Relaxed structures from a DFT study of Sn on Hf's site next to interstitial H in HfO2 (P21/c)

They can include metastable forms, forms that only their symmetry keeps from distorting, and reference structures, such as a clean host or a free molecule. Many lattices were held, and may come from another functional. Learned potentials proposed many of the starting structures, and made any amorphous part.

A supercell with the defect (1 H, 47 Hf, 96 O and 1 Sn atoms, net moment 1 μB), relaxed in HSE06:
145
Lattice="-4.2489 10.3633 -5.2169 4.2489 10.3633 5.2169 11.0918 -5.1816 -5.2374" pbc="T T T"
Sn 7.75 5.238 -8.837
O 6.078 6.559 -7.874
O 6.598 3.779 -7.696
O 6.696 9.023 -7.746
O 8.486 11.242 -7.051
O 8.475 0.872 -7.045
O 3.333 6.027 -7.017
O 8.491 6.048 -6.973
Hf 5.096 10.128 -6.767
Hf 5.068 4.971 -6.746
Hf 7.297 2.356 -6.297
Hf 7.279 7.54 -6.289
Hf 2.195 7.558 -6.313
O 9.001 -1.692 -6.031
O 3.902 3.454 -6.015
O 9.021 3.456 -6.038
O -1.204 8.636 -6.023
O 3.918 8.628 -6.035
O 9.015 8.643 -6.032
O 10.802 -3.822 -5.476
O 10.853 1.263 -5.351
O 5.735 1.249 -5.334
O 0.633 6.437 -5.341
O 5.722 6.423 -5.3
O 10.862 6.439 -5.339
O 0.609 11.637 -5.325
O 5.727 11.609 -5.348
O 10.842 11.587 -5.348
O 6.216 3.921 -5.104
O 1.108 9.116 -5.116
O 6.213 9.101 -5.121
O 8.047 1.715 -4.415
O 2.924 6.918 -4.412
O 8.031 6.912 -4.401
O 2.915 12.097 -4.419
O 8.03 12.07 -4.442
O -2.222 12.289 -4.311
Hf 9.77 -2.409 -4.159
Hf 9.76 2.811 -4.152
Hf 9.757 7.988 -4.151
Hf 9.731 13.154 -4.163
Hf 4.652 2.804 -4.139
Hf -0.446 7.969 -4.147
Hf 4.65 7.984 -4.138
Hf -0.307 13.228 -4.141
Hf 4.649 13.165 -4.148
H -2.648 12.988 -3.783
Hf 6.88 0.201 -3.698
Hf 11.988 0.236 -3.716
Hf 1.765 5.403 -3.704
Hf 6.864 5.392 -3.692
Hf 11.987 5.401 -3.704
Hf 1.762 10.569 -3.686
Hf 6.864 10.572 -3.706
Hf 11.978 10.578 -3.718
Hf 6.868 15.755 -3.706
O 8.603 -0.88 -3.424
O 3.48 4.319 -3.419
O 8.588 4.316 -3.429
O -1.519 9.499 -3.39
O 3.487 9.506 -3.427
O 8.585 9.493 -3.425
O 3.493 14.691 -3.433
O 8.579 14.669 -3.417
O 5.314 1.328 -2.723
O 10.42 1.33 -2.744
O 0.196 6.514 -2.727
O 5.302 6.521 -2.715
O 10.409 6.514 -2.738
O 0.209 11.726 -2.717
O 5.304 11.695 -2.74
O 10.411 11.673 -2.742
O 5.303 16.884 -2.737
O 5.789 -1.336 -2.505
O 5.783 3.841 -2.502
O 10.889 3.845 -2.519
O 0.667 3.855 -2.511
O 0.719 9.029 -2.483
O 5.786 9.026 -2.508
O 10.896 9.023 -2.519
O 0.698 14.232 -2.51
O 5.784 14.202 -2.508
O 7.62 0.849 -1.81
O 2.484 0.87 -1.753
O 2.499 6.048 -1.812
O 7.603 6.038 -1.797
O 12.717 6.06 -1.836
O 2.504 11.23 -1.805
O 7.611 11.233 -1.82
O 2.51 16.414 -1.807
Hf 4.212 -0.216 -1.525
Hf -0.91 4.973 -1.524
Hf 4.22 4.973 -1.536
Hf 9.332 4.97 -1.54
Hf -0.87 10.144 -1.495
Hf 9.331 10.149 -1.546
Hf 4.224 10.152 -1.534
Hf -0.904 15.322 -1.523
Hf 4.229 15.332 -1.54
Hf 1.296 2.409 -1.152
Hf 6.461 2.364 -1.108
Hf 11.539 2.375 -1.106
Hf 1.337 7.557 -1.086
Hf 6.441 7.562 -1.092
Hf 11.552 7.56 -1.1
Hf 1.334 12.739 -1.078
Hf 6.443 12.738 -1.091
Hf 1.311 17.927 -1.085
O 8.171 3.44 -0.831
O 3.077 3.458 -0.804
O 13.214 3.488 -0.818
O 3.058 8.64 -0.808
O 8.16 8.644 -0.815
O 3.051 13.823 -0.821
O 4.879 6.446 -0.11
O 9.982 6.44 -0.128
O 4.88 11.621 -0.135
O 0.166 19.384 0.036
O 0.261 3.937 0.108
O 10.455 3.925 0.1
O 5.407 3.955 0.098
O 0.242 9.105 0.118
O 5.362 9.117 0.103
O 10.468 9.108 0.098
O 0.244 14.276 0.105
O 5.354 14.293 0.103
O 2.079 6.906 0.799
O 7.184 6.934 0.803
O 12.288 6.897 0.785
O 2.076 12.083 0.794
O 7.177 12.088 0.811
O 2.057 17.281 0.808
Hf 3.794 7.998 1.081
Hf 8.91 7.998 1.073
Hf 3.785 13.175 1.061
Hf 6.036 5.436 1.53
Hf 6.008 10.574 1.517
O 2.622 4.292 1.801
O 2.614 9.498 1.806
O 7.735 9.51 1.809
O 2.614 14.679 1.8
O 4.462 11.707 2.447
O 4.444 6.527 2.498
O 4.931 9.041 2.701
Hf 3.351 10.157 3.695
